Relaxed structures: Fm-3m CaO(100) on Cmc21 Cs2Se3(110)

10 cells of CaO(100) on 2 of Cs2Se3(110), with [011] along [1-10]; the film is strained by +3.1% and −3.6% in the plane and +0.2% along its normal. The learned potential PET-MAD placed the film on the substrate, for up to three pairs of terminations. DFT then relaxed up to 6 Å on each side of the interface, with the rest of the substrate held and the rest of the film rigid, and the same atoms of each slab alone.

The interface (80 Ca, 32 Cs, 80 O and 48 Se atoms), relaxed in r2SCAN+rVV10:
240
Lattice="6.986 0 0 0 16.3369 0 0 0 60.48" pbc="T T F"
Se 1.18 1.187 7.921
Se 1.18 9.355 7.921
Cs 4.712 0.166 7.985
Cs 4.712 8.334 7.985
Se 6.866 2.558 9.347
Se 6.866 10.727 9.347
Cs 1.022 6.276 10.007
Cs 1.022 14.445 10.007
Se 4.54 5.402 10.231
Se 4.54 13.571 10.231
Se 6.275 1.204 11.208
Cs 2.842 2.294 11.247
Se 6.275 9.372 11.208
Cs 2.842 10.462 11.247
Se 3.899 6.759 12.088
Se 3.899 14.927 12.088
Se 2.385 5.374 13.318
Se 2.385 13.543 13.318
Cs 5.897 4.11 13.467
Cs 5.897 12.279 13.467
Cs 0.321 0.026 14.444
Cs 0.321 8.195 14.444
Se 3.833 1.29 14.593
Se 3.833 9.459 14.593
Se 2.332 2.663 15.836
Se 2.332 10.831 15.836
Cs 3.43 6.387 16.597
Cs 3.43 14.555 16.597
Se 6.979 5.374 16.772
Se 6.979 13.543 16.772
Se 1.695 1.29 17.678
Se 1.695 9.459 17.678
Cs 5.244 2.303 17.853
Cs 5.244 10.471 17.853
Se 6.343 6.747 18.614
Se 6.343 14.915 18.614
Se 4.842 5.374 19.858
Se 4.842 13.543 19.858
Cs 1.368 4.11 20.007
Cs 1.368 12.279 20.007
Cs 2.778 0.026 20.983
Cs 2.778 8.195 20.983
Se 6.289 1.29 21.132
Se 6.289 9.459 21.132
Se 4.789 2.663 22.376
Se 4.789 10.831 22.376
Cs 5.887 6.387 23.137
Cs 5.887 14.555 23.137
Se 2.45 5.374 23.312
Se 2.45 13.543 23.312
Se 4.152 1.29 24.218
Se 4.152 9.459 24.218
Cs 0.715 2.303 24.393
Cs 0.715 10.471 24.393
Se 1.813 6.747 25.154
Se 1.813 14.915 25.154
Se 0.313 5.374 26.398
Se 0.313 13.543 26.398
Cs 3.824 4.11 26.547
Cs 3.824 12.279 26.547
Cs 5.234 0.026 27.523
Cs 5.234 8.195 27.523
Se 1.76 1.29 27.672
Se 1.76 9.459 27.672
Se 0.26 2.688 28.889
Se 0.28 10.84 28.95
Se 4.732 5.29 29.708
Cs 1.24 6.401 29.712
Se 4.795 13.352 29.725
Cs 1.302 14.56 29.698
Se 6.544 1.253 30.662
Se 6.586 9.477 30.79
Cs 3.09 2.109 31.016
Cs 3.112 10.383 31.151
Se 4.398 14.976 31.413
Se 4.216 6.587 31.622
Cs 6.55 4.203 32.673
Cs 6.552 12.61 32.764
Se 3.13 5.104 33.174
Se 3.214 14.055 33.33
Ca 4.455 15.575 35.738
O 6.191 0.876 35.837
Ca 4.435 2.511 35.828
O 6.22 4.139 35.774
Ca 1.008 5.804 35.823
Ca 4.447 5.799 35.784
Ca 0.963 9.037 35.82
Ca 4.454 9.038 35.827
O 2.707 10.675 35.838
O 6.195 10.702 35.794
Ca 4.424 12.323 35.822
O 6.231 13.922 35.811
Ca 0.969 15.579 35.783
O 2.71 0.879 35.853
Ca 0.966 2.489 35.871
O 2.668 4.113 35.901
O 6.209 7.412 35.854
O 2.708 7.452 35.917
Ca 0.979 12.297 35.917
O 2.654 13.914 35.94
Ca 2.713 0.864 38.184
Ca 6.192 0.865 38.182
O 0.953 2.504 38.187
O 4.458 2.511 38.172
Ca 2.711 4.146 38.204
Ca 6.199 4.149 38.174
O 0.961 5.776 38.182
O 4.459 5.771 38.182
Ca 2.712 7.411 38.202
Ca 6.202 7.405 38.187
O 0.953 9.055 38.178
O 4.463 9.053 38.181
Ca 2.713 10.668 38.198
Ca 6.192 10.675 38.191
O 0.957 12.301 38.204
O 4.454 12.31 38.178
Ca 2.712 13.958 38.217
Ca 6.195 13.955 38.177
O 0.956 15.579 38.173
O 4.456 15.571 38.17
O 2.707 0.875 40.578
O 6.2 0.875 40.578
Ca 0.961 2.509 40.578
Ca 4.454 2.509 40.578
O 2.707 4.142 40.578
O 6.2 4.142 40.578
Ca 0.961 5.776 40.578
Ca 4.454 5.776 40.578
O 2.707 7.41 40.578
O 6.2 7.41 40.578
Ca 0.961 9.043 40.578
Ca 4.454 9.043 40.578
O 2.707 10.677 40.578
O 6.2 10.677 40.578
Ca 0.961 12.311 40.578
Ca 4.454 12.311 40.578
O 2.707 13.944 40.578
O 6.2 13.944 40.578
Ca 0.961 15.578 40.578
Ca 4.454 15.578 40.578
Ca 2.707 0.875 42.981
Ca 6.2 0.875 42.981
O 0.961 2.509 42.981
O 4.454 2.509 42.981
Ca 2.707 4.142 42.981
Ca 6.2 4.142 42.981
O 0.961 5.776 42.981
O 4.454 5.776 42.981
Ca 2.707 7.41 42.981
Ca 6.2 7.41 42.981
O 0.961 9.043 42.981
O 4.454 9.043 42.981
Ca 2.707 10.677 42.981
Ca 6.2 10.677 42.981
O 0.961 12.311 42.981
O 4.454 12.311 42.981
Ca 2.707 13.944 42.981
Ca 6.2 13.944 42.981
O 0.961 15.578 42.981
O 4.454 15.578 42.981
O 2.707 0.875 45.383
O 6.2 0.875 45.383
Ca 0.961 2.509 45.383
Ca 4.454 2.509 45.383
O 2.707 4.142 45.383
O 6.2 4.142 45.383
Ca 0.961 5.776 45.383
Ca 4.454 5.776 45.383
O 2.707 7.41 45.383
O 6.2 7.41 45.383
Ca 0.961 9.043 45.383
Ca 4.454 9.043 45.383
O 2.707 10.677 45.383
O 6.2 10.677 45.383
Ca 0.961 12.311 45.383
Ca 4.454 12.311 45.383
O 2.707 13.944 45.383
O 6.2 13.944 45.383
Ca 0.961 15.578 45.383
Ca 4.454 15.578 45.383
Ca 2.707 0.875 47.785
Ca 6.2 0.875 47.785
O 0.961 2.509 47.785
O 4.454 2.509 47.785
Ca 2.707 4.142 47.785
Ca 6.2 4.142 47.785
O 0.961 5.776 47.785
O 4.454 5.776 47.785
Ca 2.707 7.41 47.785
Ca 6.2 7.41 47.785
O 0.961 9.043 47.785
O 4.454 9.043 47.785
Ca 2.707 10.677 47.785
Ca 6.2 10.677 47.785
O 0.961 12.311 47.785
O 4.454 12.311 47.785
Ca 2.707 13.944 47.785
Ca 6.2 13.944 47.785
O 0.961 15.578 47.785
O 4.454 15.578 47.785
O 2.706 0.875 50.165
O 6.199 0.875 50.165
Ca 0.961 2.508 50.176
Ca 4.454 2.508 50.176
O 2.706 4.143 50.165
O 6.199 4.143 50.165
Ca 0.961 5.775 50.176
Ca 4.454 5.775 50.176
O 2.706 7.41 50.165
O 6.199 7.41 50.165
Ca 0.961 9.043 50.176
Ca 4.454 9.043 50.176
O 2.706 10.677 50.165
O 6.199 10.677 50.165
Ca 0.961 12.31 50.176
Ca 4.454 12.31 50.176
O 2.706 13.945 50.165
O 6.199 13.945 50.165
Ca 0.961 15.577 50.176
Ca 4.454 15.577 50.176
Ca 2.708 0.872 52.542
Ca 6.201 0.872 52.542
O 0.96 2.506 52.509
O 4.453 2.506 52.509
Ca 2.708 4.139 52.542
Ca 6.201 4.139 52.542
O 0.96 5.773 52.509
O 4.453 5.773 52.509
Ca 2.708 7.407 52.542
Ca 6.201 7.407 52.542
O 0.96 9.041 52.509
O 4.453 9.041 52.509
Ca 2.708 10.674 52.542
Ca 6.201 10.674 52.542
O 0.96 12.308 52.509
O 4.453 12.308 52.509
Ca 2.708 13.942 52.542
Ca 6.201 13.942 52.542
O 0.96 15.576 52.509
O 4.453 15.576 52.509

The strained slab of Fm-3m CaO(100) alone (80 Ca and 80 O atoms), relaxed in r2SCAN+rVV10:
160
Lattice="6.986 0 0 0 16.3369 0 0 0 30.24" pbc="T T F"
O 2.711 0.866 6.791
O 6.204 0.866 6.791
Ca 0.965 2.5 6.77
Ca 4.458 2.5 6.77
O 2.711 4.134 6.791
O 6.204 4.134 6.791
Ca 0.965 5.767 6.77
Ca 4.458 5.767 6.77
O 2.711 7.401 6.791
O 6.204 7.401 6.791
Ca 0.965 9.035 6.77
Ca 4.458 9.035 6.77
O 2.711 10.668 6.791
O 6.204 10.668 6.791
Ca 0.965 12.302 6.77
Ca 4.458 12.302 6.77
O 2.711 13.936 6.791
O 6.204 13.936 6.791
Ca 0.965 15.569 6.77
Ca 4.458 15.569 6.77
Ca 2.712 0.867 9.13
Ca 6.204 0.867 9.13
O 0.965 2.501 9.12
O 4.458 2.501 9.12
Ca 2.712 4.134 9.13
Ca 6.204 4.134 9.13
O 0.965 5.768 9.12
O 4.458 5.768 9.12
Ca 2.712 7.401 9.13
Ca 6.204 7.401 9.13
O 0.965 9.035 9.12
O 4.458 9.035 9.12
Ca 2.712 10.669 9.13
Ca 6.204 10.669 9.13
O 0.965 12.303 9.12
O 4.458 12.303 9.12
Ca 2.712 13.936 9.13
Ca 6.204 13.936 9.13
O 0.965 15.57 9.12
O 4.458 15.57 9.12
O 2.712 0.868 11.517
O 6.205 0.868 11.517
Ca 0.965 2.501 11.517
Ca 4.458 2.501 11.517
O 2.712 4.135 11.517
O 6.205 4.135 11.517
Ca 0.965 5.769 11.517
Ca 4.458 5.769 11.517
O 2.712 7.402 11.517
O 6.205 7.402 11.517
Ca 0.965 9.036 11.517
Ca 4.458 9.036 11.517
O 2.712 10.67 11.517
O 6.205 10.67 11.517
Ca 0.965 12.303 11.517
Ca 4.458 12.303 11.517
O 2.712 13.937 11.517
O 6.205 13.937 11.517
Ca 0.965 15.571 11.517
Ca 4.458 15.571 11.517
Ca 2.712 0.868 13.919
Ca 6.205 0.868 13.919
O 0.965 2.501 13.919
O 4.458 2.501 13.919
Ca 2.712 4.135 13.919
Ca 6.205 4.135 13.919
O 0.965 5.769 13.919
O 4.458 5.769 13.919
Ca 2.712 7.402 13.919
Ca 6.205 7.402 13.919
O 0.965 9.036 13.919
O 4.458 9.036 13.919
Ca 2.712 10.67 13.919
Ca 6.205 10.67 13.919
O 0.965 12.303 13.919
O 4.458 12.303 13.919
Ca 2.712 13.937 13.919
Ca 6.205 13.937 13.919
O 0.965 15.571 13.919
O 4.458 15.571 13.919
O 2.712 0.868 16.322
O 6.205 0.868 16.322
Ca 0.965 2.501 16.322
Ca 4.458 2.501 16.322
O 2.712 4.135 16.322
O 6.205 4.135 16.322
Ca 0.965 5.769 16.322
Ca 4.458 5.769 16.322
O 2.712 7.402 16.322
O 6.205 7.402 16.322
Ca 0.965 9.036 16.322
Ca 4.458 9.036 16.322
O 2.712 10.67 16.322
O 6.205 10.67 16.322
Ca 0.965 12.303 16.322
Ca 4.458 12.303 16.322
O 2.712 13.937 16.322
O 6.205 13.937 16.322
Ca 0.965 15.571 16.322
Ca 4.458 15.571 16.322
Ca 2.712 0.868 18.724
Ca 6.205 0.868 18.724
O 0.965 2.501 18.724
O 4.458 2.501 18.724
Ca 2.712 4.135 18.724
Ca 6.205 4.135 18.724
O 0.965 5.769 18.724
O 4.458 5.769 18.724
Ca 2.712 7.402 18.724
Ca 6.205 7.402 18.724
O 0.965 9.036 18.724
O 4.458 9.036 18.724
Ca 2.712 10.67 18.724
Ca 6.205 10.67 18.724
O 0.965 12.303 18.724
O 4.458 12.303 18.724
Ca 2.712 13.937 18.724
Ca 6.205 13.937 18.724
O 0.965 15.571 18.724
O 4.458 15.571 18.724
O 2.711 0.868 21.104
O 6.204 0.868 21.104
Ca 0.965 2.5 21.115
Ca 4.458 2.5 21.115
O 2.711 4.135 21.104
O 6.204 4.135 21.104
Ca 0.965 5.768 21.115
Ca 4.458 5.768 21.115
O 2.711 7.402 21.104
O 6.204 7.402 21.104
Ca 0.965 9.035 21.115
Ca 4.458 9.035 21.115
O 2.711 10.67 21.104
O 6.204 10.67 21.104
Ca 0.965 12.303 21.115
Ca 4.458 12.303 21.115
O 2.711 13.937 21.104
O 6.204 13.937 21.104
Ca 0.965 15.57 21.115
Ca 4.458 15.57 21.115
O 0.965 2.499 23.448
O 4.458 2.499 23.448
O 0.965 5.766 23.448
O 4.458 5.766 23.448
O 0.965 9.034 23.448
O 4.458 9.034 23.448
O 0.965 12.301 23.448
O 4.458 12.301 23.448
O 0.965 15.568 23.448
O 4.458 15.568 23.448
Ca 2.712 0.865 23.481
Ca 6.205 0.865 23.481
Ca 2.712 4.132 23.481
Ca 6.205 4.132 23.481
Ca 2.712 7.399 23.481
Ca 6.205 7.399 23.481
Ca 2.712 10.667 23.481
Ca 6.205 10.667 23.481
Ca 2.712 13.934 23.481
Ca 6.205 13.934 23.481
